Relaxed point defects in AlC3Si3N (P3m1)

Each is one defect in a periodic cell, named by the atoms that it adds and removes. Nearby atoms may have rearranged, and its site needn't be the most stable one. Unless it was free, the lattice is the bulk crystal's, which may come from another functional.

Sc in place of one Si atom (Al12C36N12ScSi35, charge +1, atomic moments summing to 1.3 μB), relaxed in r2SCAN:
96
Lattice="0 0 10.0741 9.2478 5.3392 0 0 10.6785 0" pbc="T T T"
C 1.56 2.685 1.9
C 4.627 2.672 1.917
C 0.002 5.338 1.92
C 3.084 5.341 1.908
C 6.145 5.348 1.903
C 1.547 7.987 1.902
C 4.624 8.011 1.92
C 7.691 8.024 1.903
C 3.106 10.687 1.901
C 6.167 10.678 1.908
C 7.704 13.326 1.902
C 0.003 0.002 2.028
Si 3.089 1.783 2.508
Si 0.006 1.858 2.491
Si 4.613 4.449 2.508
Si 1.549 4.463 2.513
Si 0.004 7.115 2.509
Si 3.092 7.112 2.514
Si 6.164 7.124 2.51
Si 1.612 9.753 2.494
Si 4.639 9.788 2.514
Si 7.706 9.8 2.513
Si 6.159 12.448 2.509
Si 7.649 15.094 2.463
C 7.418 4.284 4.342
C 3.076 1.777 4.432
C 4.598 4.441 4.429
C 1.557 4.488 4.433
C 0.005 7.127 4.433
C 3.109 7.096 4.431
C 6.173 7.121 4.434
C 9.246 7.404 4.359
C 1.781 9.649 4.36
C 4.664 9.784 4.433
C 7.701 9.82 4.431
C 6.143 12.437 4.43
Sc 9.231 5.333 4.786
Si 4.616 2.665 5.038
Si 0.004 5.345 5.038
Si 3.081 5.343 5.049
Si 4.629 8.01 5.037
Si 6.165 10.675 5.05
Si 1.569 2.717 5.053
Si 6.097 5.356 5.064
Si 1.567 7.963 5.055
Si 7.677 8.055 5.057
Si 3.134 10.68 5.052
Si 7.684 13.281 5.063
C 4.623 2.67 6.946
C 0.001 5.34 6.947
C 4.625 8.01 6.947
C 1.543 2.673 6.958
C 3.084 5.34 6.953
C 6.162 5.341 6.961
C 9.244 5.338 7.023
C 1.542 8.005 6.958
C 7.703 8.012 6.959
C 3.086 10.68 6.957
C 6.166 10.679 6.954
C 7.706 13.345 6.961
Si 0.001 3.563 7.55
Si 3.086 8.898 7.549
Si 1.526 0.881 7.554
Si 3.086 3.561 7.552
Si 6.162 3.558 7.55
Si 1.542 6.226 7.553
Si 4.62 6.235 7.554
Si 7.723 6.223 7.56
Si 0.003 8.917 7.559
Si 6.162 8.901 7.554
Si 4.627 11.571 7.552
Si 7.709 11.563 7.554
N 0.002 3.561 9.329
N 3.092 3.563 9.328
N 6.168 3.561 9.329
N 1.542 6.223 9.329
N 4.621 6.236 9.33
N 3.085 8.9 9.329
N 6.16 8.902 9.329
N 4.631 11.575 9.328
N 7.711 11.562 9.33
N 1.548 0.894 9.352
N 7.703 6.234 9.356
N 0.002 8.893 9.356
Al 0.002 0.001 10.041
Al 1.551 2.676 10.008
Al 4.627 2.672 10.021
Al 0.003 5.337 10.024
Al 3.084 5.341 10.017
Al 6.158 5.345 10.008
Al 1.545 8.001 10.009
Al 4.623 8.013 10.024
Al 7.701 8.016 10.01
Al 3.092 10.683 10.009
Al 6.167 10.679 10.017
Al 7.708 13.339 10.008

Sc in place of one Si atom (Al12C36N12ScSi35, charge -1), loosely relaxed in r2SCAN:
96
Lattice="0 0 10.0741 9.2478 5.3392 0 0 10.6785 0" pbc="T T T"
C 1.54 2.687 1.95
C 4.621 2.667 1.909
C 3.082 5.347 1.906
C 6.157 5.336 1.906
C 1.54 8.014 1.91
C 4.628 8.005 1.907
C 7.708 8.006 1.91
C 3.097 10.67 1.95
C 6.172 10.674 1.906
C 9.247 10.686 1.906
C 7.7 13.343 1.907
C 9.23 5.33 1.95
Si 3.08 1.78 2.525
Si 4.615 4.448 2.507
Si 7.688 4.44 2.513
Si 1.54 4.466 2.513
Si 3.082 7.124 2.508
Si 6.166 7.113 2.508
Si 9.246 7.118 2.527
Si 1.539 9.79 2.527
Si 4.637 9.78 2.513
Si 7.712 9.787 2.508
Si 6.161 12.452 2.508
Si 9.244 12.463 2.508
C 0.002 1.778 4.444
C 3.078 1.778 4.443
C 4.612 4.447 4.43
C 7.678 4.433 4.41
C 1.541 4.482 4.41
C 3.085 7.13 4.43
C 6.171 7.11 4.43
C 1.54 9.794 4.444
C 4.651 9.772 4.41
C 7.717 9.786 4.43
C 6.158 12.449 4.43
C 9.244 12.469 4.43
Si 1.541 2.708 5.029
Si 4.617 2.665 5.036
Si 6.155 5.33 5.03
Si 9.214 5.321 5.03
Si 0.003 5.353 5.031
Si 3.08 5.353 5.03
Si 1.541 8.019 5.036
Si 4.637 8.005 5.031
Si 7.713 8.004 5.036
Si 3.116 10.66 5.029
Si 6.176 10.669 5.03
Si 7.694 13.344 5.031
C 1.54 2.89 6.878
C 9.06 5.231 6.88
C 6.127 5.328 6.946
C 3.092 5.379 6.946
C 4.652 7.979 6.946
C 3.273 10.567 6.878
C 6.204 10.668 6.946
C 9.237 10.718 6.946
C 7.677 13.322 6.946
C 4.613 2.664 6.951
C 1.541 8.02 6.951
C 7.715 8.004 6.951
Sc 1.545 0.892 7.525
Si 0.007 3.6 7.533
Si 3.074 3.601 7.533
Si 6.154 3.553 7.539
Si 1.542 6.243 7.539
Si 4.624 6.229 7.541
Si 7.677 6.202 7.534
Si 3.121 8.885 7.533
Si 6.177 8.892 7.539
Si 4.655 11.542 7.533
Si 7.707 11.569 7.541
Si 9.21 14.226 7.534
N 0.004 3.57 9.326
N 3.08 3.57 9.325
N 6.161 3.557 9.325
N 1.542 6.235 9.325
N 4.625 6.229 9.325
N 7.701 6.222 9.326
N 3.093 8.897 9.326
N 6.171 8.896 9.325
N 4.631 11.561 9.325
N 7.707 11.569 9.325
N 9.239 14.237 9.326
N 1.542 0.891 9.548
Al 4.615 2.665 10.008
Al 0.001 5.345 10.014
Al 3.082 5.344 10.014
Al 6.162 5.336 10.014
Al 1.542 8.019 10.009
Al 4.629 8.007 10.014
Al 7.715 8.005 10.009
Al 6.17 10.676 10.014
Al 7.702 13.347 10.014
Al 1.542 2.677 10.061
Al 9.242 5.337 10.061
Al 3.089 10.675 10.06
